Relaxed structures from a DFT study of F in place of O at the 180° domain wall on (010) in polar orthorhombic (Pca21) Hf0.5Zr0.5O2

They can include metastable forms and reference structures, such as a clean host or a free molecule. Learned potentials proposed many of the starting structures, and made any amorphous part.

The defect with the wall at one place (FHf28O111Zr28, charge +1), relaxed in r2SCAN+rVV10:
168
Lattice="5.0629 5.2509 0 -5.0629 5.2509 0 0.001 0.0001 35.2089" pbc="T T T"
O -1.218 1.371 0.221
O -3.765 6.506 0.225
O 1.298 6.506 0.225
O -1.217 6.622 0.221
Hf 0.075 2.805 1.152
Zr -2.458 5.074 1.159
Zr 2.605 5.074 1.159
Hf 0.075 8.056 1.152
O -3.112 3.273 2.106
O 1.95 3.274 2.106
O -0.571 4.559 2.135
O -0.571 9.81 2.135
O -0.557 1.935 2.88
O -3.099 5.902 2.905
O 1.963 5.902 2.905
O -0.557 7.186 2.88
Hf 0.099 0.177 3.85
Hf 0.099 5.428 3.849
Zr -2.432 7.709 3.843
Zr 2.631 7.709 3.843
O -1.162 3.866 4.819
O -3.708 4.018 4.817
O 1.355 4.018 4.817
O -1.162 9.117 4.819
O -1.155 1.237 5.229
O -1.155 6.488 5.229
O -3.702 6.648 5.231
O 1.361 6.648 5.231
Hf 0.097 2.802 6.174
Zr -2.434 5.09 6.182
Zr 2.628 5.09 6.182
Hf 0.097 8.052 6.176
O -3.128 3.302 7.165
O 1.934 3.301 7.164
O -0.584 4.543 7.192
O -0.584 9.795 7.191
O -0.573 1.925 7.893
O -3.114 5.923 7.92
O 1.95 5.921 7.921
O -0.572 7.177 7.894
Hf 0.109 0.182 8.871
Hf 0.11 5.429 8.873
Zr -2.422 7.72 8.865
Zr 2.643 7.718 8.864
O -1.152 3.863 9.861
O -3.699 4.032 9.86
O 1.364 4.03 9.861
O -1.152 9.121 9.862
O -1.136 1.238 10.266
O -1.137 6.492 10.262
O -3.684 6.661 10.262
O 1.38 6.661 10.265
Hf 0.11 2.804 11.209
Zr -2.419 5.099 11.207
Zr 2.642 5.098 11.211
Hf 0.113 8.063 11.195
O -3.12 3.312 12.212
O 1.946 3.309 12.206
O -0.566 4.553 12.22
O -0.576 9.796 12.242
O -0.56 1.932 12.946
O -0.554 7.186 12.925
O -3.1 5.925 12.952
O 1.969 5.929 12.962
Hf 0.126 0.184 13.911
Hf 0.119 5.451 13.889
Zr -2.385 7.721 13.882
Zr 2.647 7.726 13.898
O -1.138 3.89 14.867
O -3.684 4.044 14.924
O 1.374 4.039 14.888
O -1.141 9.124 14.919
O -1.113 1.267 15.343
O -1.121 6.486 15.3
O -3.658 6.677 15.278
O 1.39 6.668 15.303
Hf 0.16 2.862 16.136
Zr -2.411 5.104 16.267
Zr 2.653 5.105 16.268
Hf 0.12 8.053 16.263
O 1.926 3.312 17.25
O -3.115 3.305 17.279
O -0.579 4.492 17.273
O -0.582 9.821 17.298
F -0.545 1.932 17.938
O -3.167 5.931 17.974
O 1.968 5.942 17.996
O -0.575 7.149 17.956
Hf -4.927 5.322 19.024
Hf 0.107 5.394 18.966
Zr -2.424 7.695 18.958
Zr 2.552 7.72 19.024
O -1.149 3.806 19.913
O 1.374 4.014 19.927
O -1.139 9.056 19.949
O -3.698 3.997 19.956
O 3.9 6.451 20.242
O -1.161 6.44 20.321
O -3.71 6.624 20.327
O 1.34 6.631 20.354
Hf 0.11 2.776 21.316
Zr 2.638 5.064 21.331
Zr -2.41 5.072 21.36
Hf 0.082 8.01 21.358
O -3.109 3.256 22.258
O 1.959 3.258 22.254
O -0.559 4.537 22.278
O -0.562 9.794 22.277
O -0.604 1.896 22.99
O -3.135 5.888 23.049
O 1.923 5.885 23.04
O -0.61 7.148 23.027
Hf 0.055 0.161 24.029
Hf 0.059 5.406 24.037
Zr -2.482 7.689 24.033
Zr 2.587 7.683 24.022
O 1.274 3.862 24.938
O -1.241 3.983 24.934
O 3.821 3.987 24.934
O 1.274 9.112 24.932
O 1.3 1.355 25.38
O -1.213 6.494 25.388
O 3.852 6.496 25.378
O 1.303 6.603 25.378
Hf 0.013 2.791 26.341
Zr -2.516 5.059 26.346
Zr 2.55 5.061 26.348
Hf 0.015 8.042 26.337
O -1.864 3.254 27.265
O 0.659 4.55 27.293
O -1.864 8.506 27.264
O 0.658 9.801 27.292
O 0.661 1.918 28.043
O 0.661 7.168 28.041
O -1.861 5.889 28.068
O 3.206 5.892 28.066
Hf 0.01 0.162 29.037
Hf 0.008 5.414 29.037
Zr -2.523 7.695 29.032
Zr 2.539 7.695 29.033
O 1.264 3.855 29.973
O -1.253 4 29.97
O 3.81 4.001 29.97
O 1.264 9.106 29.973
O -1.244 1.373 30.396
O -3.791 6.482 30.394
O 1.272 6.482 30.393
O -1.244 6.625 30.396
Hf 0.009 2.793 31.358
Zr -2.522 5.071 31.367
Zr 2.541 5.071 31.367
Hf 0.009 8.044 31.359
O -1.857 3.266 32.299
O 0.661 4.554 32.324
O -1.857 8.517 32.299
O 0.661 9.805 32.324
O 0.678 1.928 33.073
O -1.845 5.892 33.102
O 3.217 5.892 33.102
O 0.678 7.179 33.073
Hf 0.033 0.177 34.056
Hf 0.033 5.428 34.056
Zr -2.497 7.697 34.052
Zr 2.566 7.697 34.052
O -1.189 3.879 34.982
O -3.736 3.997 34.984
O 1.327 3.997 34.984
O -1.19 9.13 34.982
